Relaxed surfaces of Ba4Nb2O9 (P321)

Miller indices refer to the conventional cell with roughly a = 10.3 Å, c = 8.5 Å. A slab's termination, or an adsorbate's site, needn't be the most stable one. Unless it was free, the lattice is the bulk crystal's, which may come from another functional.

A (11-20) slab (24 Ba, 12 Nb and 54 O atoms), relaxed in r2SCAN with the first 39 atoms held:
90
Lattice="8.4685 0 0 0 17.8288 0 0 0 24.7018" pbc="T T F"
O 4.482 4.489 10.525
O 8.268 4.518 10.496
O 4.234 7.61 10.533
O 4.234 10.218 10.533
O 0.201 13.31 10.496
O 3.987 13.339 10.525
O 4.482 1.567 10.722
O 3.987 16.261 10.722
O 8.268 1.578 10.762
O 0.201 16.251 10.762
O 2.135 3.082 11.326
O 6.334 14.747 11.326
Ba 2.177 5.842 11.352
Ba 6.292 11.987 11.352
Ba 2.177 0.175 11.48
O 1.921 8.813 11.499
O 6.548 9.016 11.499
Ba 6.292 17.654 11.48
Ba 6.292 6.017 11.655
Ba 2.177 11.812 11.655
Ba 4.234 8.914 13.047
Ba 0 3.043 13.17
O 0.201 6.097 13.229
O 3.987 6.057 13.24
O 8.268 11.732 13.229
O 4.482 11.772 13.24
Ba 0 14.786 13.17
Ba 4.234 2.829 13.293
Ba 0 8.914 13.294
Ba 4.234 15 13.293
O 4.234 0 13.421
O 6.548 1.438 13.979
O 1.921 16.391 13.979
O 6.334 4.659 14.058
O 2.135 13.17 14.058
O 1.921 1.539 14.155
O 6.334 7.337 14.249
O 2.135 10.491 14.249
O 6.548 16.289 14.155
O 4.498 2.702 8.113
O 8.303 2.82 8.132
O 0.166 15.008 8.132
O 3.971 15.127 8.113
Ba 0.047 5.734 8.221
Ba 8.421 12.095 8.221
Ba 0 0 8.349
Ba 4.234 0 8.303
O 4.234 8.914 8.327
Ba 4.167 6.134 8.355
Ba 4.301 11.695 8.355
O 1.905 7.401 8.931
O 6.564 10.428 8.931
O 2.163 4.277 8.966
O 6.551 7.282 9.047
O 1.918 10.546 9.047
O 6.305 13.552 8.966
O 2.118 1.42 9.14
O 6.351 16.409 9.14
Nb 3.68 2.977 9.722
Nb 2.695 8.942 9.744
Nb 5.774 8.887 9.744
Nb 4.788 14.851 9.722
Nb 0.658 2.947 9.775
Nb 7.81 14.882 9.775
Nb 5.728 0.038 14.959
Nb 7.89 5.927 14.972
Nb 4.773 5.968 14.957
Nb 0.579 11.902 14.972
Nb 3.695 11.861 14.957
Nb 2.74 17.791 14.959
O 0.185 4.273 15.613
O 8.284 13.555 15.613
O 4.275 1.389 15.658
O 3.999 4.376 15.68
O 4.469 13.453 15.68
O 4.193 16.44 15.658
O 0.23 7.409 15.793
O 3.99 7.441 15.804
O 4.479 10.388 15.804
O 8.238 10.419 15.793
Ba 6.257 3.159 16.317
Ba 2.212 14.67 16.317
O 6.354 5.851 16.363
O 2.115 11.978 16.363
Ba 2.158 2.764 16.507
Ba 6.337 8.644 16.477
Ba 2.132 9.185 16.477
Ba 6.311 15.065 16.507
O 1.906 0.059 16.591
O 6.563 17.77 16.591

A (01-11) slab (24 Ba, 12 Nb and 54 O atoms), relaxed in r2SCAN with the first 37 atoms held:
90
Lattice="10.2934 0 0 -5.1467 12.2956 0 0 0 27.9223" pbc="T T F"
O 4.205 1.61 11.87
O -0.753 1.971 11.868
Ba 1.757 8.039 11.944
O 6.844 7.737 11.953
Nb 0 3.955 12.064
Nb 5.147 8.415 12.444
Ba 3.447 4.206 12.582
O -1.719 4.584 12.577
O -4.278 10.388 12.657
O 6.834 0.674 12.759
O 4.165 6.839 12.807
Ba 1.633 0.865 12.918
Nb 5.147 1.149 13.424
O 3.6 9.537 13.465
O 5.824 3.219 13.578
Ba -1.875 9.433 13.622
O 0.771 3.394 13.708
O -0.745 11.787 13.883
Ba 6.78 5.833 14.04
O 4.402 12.174 14.197
O 0.771 8.271 14.372
Ba 8.418 2.233 14.457
O 5.824 8.446 14.501
O 3.6 2.128 14.615
Nb 5.147 10.516 14.656
Ba 1.633 10.8 15.161
O 4.165 4.827 15.272
O -3.46 10.991 15.321
O 6.016 1.277 15.423
O -1.719 7.082 15.502
Ba 3.447 7.459 15.497
Nb 5.147 3.25 15.635
Nb 0 7.71 16.016
Ba 1.757 3.626 16.136
O 6.844 3.928 16.126
O -0.753 9.694 16.211
O 4.205 10.056 16.209
O 3.977 5.778 7.681
Ba 6.528 0.31 7.96
O 5.283 2.771 8.024
O 0.909 2.376 8.331
Ba 3.288 8.306 8.431
O 1.641 10.19 8.386
Nb 5.031 4.55 8.604
O -1.61 8.691 8.631
Ba 1.463 4.903 9.039
O -0.726 11.367 9.032
Nb -0.056 9.52 9.231
O 1.031 7.729 9.313
O 8.465 1.144 9.392
O 6.568 5.19 9.39
Ba 3.256 1.525 9.468
Nb -0.111 1.91 9.801
O -0.802 3.854 10.033
O 3.877 4.183 9.987
Ba -3.288 10.18 10.138
O 0.873 0.27 10.255
Ba -1.704 6.532 10.299
O 4.446 8.979 10.699
O 1.459 2.919 10.961
Ba 7.09 2.917 11.082
O -0.378 9.395 11.073
O 0.889 5.567 11.575
Ba 3.627 11.626 11.692
O 0.958 6.105 16.368
O -0.567 2.561 16.621
Ba 3.501 0.035 16.701
O 1.536 8.751 16.987
O 4.435 2.734 17.323
Ba -3.06 8.782 17.405
O 1.005 11.389 17.749
Ba -1.626 5.068 17.817
O 3.912 7.346 17.97
O -0.674 7.769 18.011
Ba 6.845 1.499 18.172
O 1.685 1.396 18.271
Nb 0.111 9.753 18.27
Nb -0.155 1.995 18.354
O 9.203 0.374 18.47
O 6.646 6.397 18.629
O 0.947 3.943 18.721
O -1.554 10.454 18.698
Ba 3.517 10.089 18.772
Ba 1.526 6.66 19.031
O 8.722 2.916 19.242
Nb 4.995 6.81 19.376
Ba 3.034 3.085 19.633
O 1.16 9.24 19.705
O 3.891 5.487 20.135
O 5.1 8.436 20.178
